Relaxed structures: P63/mmc Ti3AlC2(0001) on P6/mmm CoSn(0001)

3 cells of Ti3AlC2(0001) on 1 of CoSn(0001), with [01-10] along [11-20]; the film is strained by −1.5% and −1.5% in the plane and +0.9% along its normal. The learned potential PET-MAD placed the film on the substrate, for up to three pairs of terminations. DFT then relaxed up to 6 Å on each side of the interface, with the rest of the substrate held and the rest of the film rigid, and the same atoms of each slab alone.

The interface (6 Al, 12 C, 9 Co, 9 Sn and 18 Ti atoms), relaxed in r2SCAN+rVV10:
54
Lattice="5.2309 0 0 -2.6155 4.5301 0 0 0 43.2" pbc="T T F"
Sn 2.616 1.513 7.074
Sn 0 3.023 7.074
Co 2.614 0.002 9.211
Sn 5.229 0 9.174
Co -1.309 2.268 9.212
Co 1.306 2.264 9.211
Sn 2.617 1.511 11.291
Sn 0 3.023 11.293
Sn 0.009 0.001 13.406
Co -1.288 2.242 13.372
Co 1.329 2.29 13.373
Co -0.019 4.529 13.366
Sn 2.626 1.503 15.446
Sn 0.012 3.021 15.448
Sn 0.066 0.008 17.349
Co -1.225 2.147 17.567
Co 1.401 2.389 17.566
Co -0.06 4.526 17.582
Ti 3.624 0.018 19.721
Ti 1.044 1.527 19.705
Ti -1.569 3.036 19.706
C 0.156 0.014 20.829
C 2.776 1.528 20.838
C 0.161 3.032 20.838
Ti 1.9 0.014 22.12
Ti -0.712 1.524 22.118
Ti 1.903 3.034 22.118
C 3.647 0.015 23.422
C 1.032 1.524 23.42
C -1.584 3.035 23.42
Ti 0.158 0.011 24.514
Ti 2.773 1.521 24.514
Ti 0.158 3.031 24.514
Al 1.902 0.012 26.805
Al -0.713 1.522 26.805
Al 1.902 3.032 26.805
Ti 0.157 0.014 29.097
Ti 2.772 1.524 29.097
Ti 0.157 3.034 29.097
C 3.644 0.014 30.196
C 1.028 1.524 30.196
C -1.587 3.034 30.196
Ti 1.897 0.014 31.492
Ti -0.719 1.524 31.492
Ti 1.897 3.035 31.492
C 0.154 0.012 32.782
C 2.769 1.522 32.782
C 0.154 3.032 32.782
Ti 3.641 0.012 33.887
Ti 1.026 1.522 33.887
Ti -1.59 3.032 33.887
Al 1.905 0.012 36.14
Al -0.711 1.522 36.14
Al 1.905 3.032 36.14

The strained slab of P63/mmc Ti3AlC2(0001) alone (6 Al, 12 C and 18 Ti atoms), relaxed in r2SCAN+rVV10:
36
Lattice="5.2309 0 0 -2.6155 4.5301 0 0 0 30.24" pbc="T T F"
Ti 3.676 0.014 6.946
Ti 1.061 1.525 6.946
Ti -1.554 3.034 6.946
C 0.187 0.011 7.997
C 2.803 1.521 7.997
C 0.187 3.032 7.997
Ti 1.931 0.012 9.323
Ti -0.684 1.522 9.323
Ti 1.931 3.032 9.323
C 3.675 0.013 10.611
C 1.06 1.523 10.611
C -1.556 3.033 10.611
Ti 0.186 0.01 11.699
Ti 2.802 1.52 11.699
Ti 0.186 3.03 11.699
Al 1.931 0.011 13.99
Al -0.685 1.521 13.99
Al 1.931 3.031 13.99
Ti 0.186 0.013 16.282
Ti 2.801 1.523 16.282
Ti 0.186 3.033 16.282
C 3.672 0.012 17.381
C 1.057 1.522 17.381
C -1.559 3.032 17.381
Ti 1.925 0.013 18.677
Ti -0.69 1.523 18.677
Ti 1.925 3.033 18.677
C 0.183 0.01 19.967
C 2.798 1.52 19.967
C 0.183 3.03 19.967
Ti 3.67 0.011 21.073
Ti 1.055 1.521 21.073
Ti -1.561 3.031 21.073
Al 1.934 0.011 23.326
Al -0.682 1.52 23.326
Al 1.934 3.031 23.326

The interface (6 Al, 12 C, 9 Co, 9 Sn and 18 Ti atoms), relaxed in r2SCAN+rVV10:
54
Lattice="5.2309 0 0 -2.6155 4.5301 0 0 0 43.2" pbc="T T F"
Sn 2.616 1.513 7.195
Sn 0 3.023 7.195
Co 2.614 0.002 9.332
Sn 5.229 0 9.295
Co -1.309 2.268 9.333
Co 1.306 2.264 9.332
Sn 2.617 1.511 11.413
Sn 0 3.023 11.414
Co 2.634 0.002 13.483
Co -1.302 2.271 13.481
Co 1.313 2.264 13.481
Sn 0.01 0.002 13.637
Sn 2.628 1.513 15.568
Sn 0.013 3.021 15.569
Sn 5.117 0.002 16.998
Co 2.686 0.004 17.733
Co 1.278 2.067 17.673
Co -1.337 2.468 17.675
Al 0.749 0 19.538
Al 2.905 1.614 19.595
Al 0.291 2.921 19.593
Ti 1.22 1.517 21.895
Ti -1.397 3.012 21.895
Ti 1.223 4.529 21.853
C 2.101 0.001 22.971
C -0.526 1.504 22.974
C 2.09 3.029 22.974
Ti 0.35 0.001 24.266
Ti 2.965 1.509 24.268
Ti 0.35 3.023 24.267
C 3.837 0.001 25.561
C 1.222 1.511 25.561
C -1.394 3.021 25.561
Ti 2.094 0.001 26.659
Ti -0.521 1.511 26.659
Ti 2.094 3.021 26.659
Al 0.353 0.001 28.951
Al 2.969 1.511 28.951
Al 0.353 3.021 28.951
Ti 2.096 0 31.242
Ti -0.52 1.51 31.242
Ti 2.096 3.02 31.242
C 3.841 0 32.334
C 1.225 1.51 32.334
C -1.39 3.02 32.334
Ti 0.352 0 33.625
Ti 2.968 1.51 33.625
Ti 0.352 3.02 33.625
C -0.52 1.509 34.947
C 2.096 3.019 34.947
C -0.52 4.529 34.947
Ti 1.223 1.508 36.027
Ti -1.393 3.018 36.027
Ti 1.223 4.529 36.027

The strained slab of P63/mmc Ti3AlC2(0001) alone (6 Al, 12 C and 18 Ti atoms), relaxed in r2SCAN+rVV10:
36
Lattice="5.2309 0 0 -2.6155 4.5301 0 0 0 30.24" pbc="T T F"
Al 0.359 0.005 6.92
Al 2.974 1.515 6.92
Al 0.359 3.025 6.92
Ti 3.843 0.001 9.175
Ti 1.228 1.511 9.176
Ti -1.388 3.021 9.175
C 2.101 0.003 10.276
C -0.514 1.514 10.276
C 2.101 3.023 10.276
Ti 0.357 0.003 11.564
Ti 2.973 1.513 11.564
Ti 0.357 3.023 11.564
C 3.844 0.003 12.86
C 1.229 1.513 12.86
C -1.387 3.023 12.86
Ti 2.101 0.003 13.958
Ti -0.514 1.513 13.958
Ti 2.101 3.023 13.958
Al 0.361 0.003 16.25
Al 2.976 1.513 16.25
Al 0.361 3.023 16.25
Ti 2.103 0.002 18.542
Ti -0.512 1.512 18.542
Ti 2.103 3.022 18.542
C 3.848 0.002 19.634
C 1.232 1.512 19.634
C -1.383 3.022 19.634
Ti 0.359 0.002 20.925
Ti 2.975 1.512 20.925
Ti 0.359 3.022 20.925
C 2.103 0.001 22.246
C -0.513 1.511 22.246
C 2.103 3.021 22.246
Ti 3.845 0 23.327
Ti 1.23 1.51 23.327
Ti -1.385 3.02 23.327
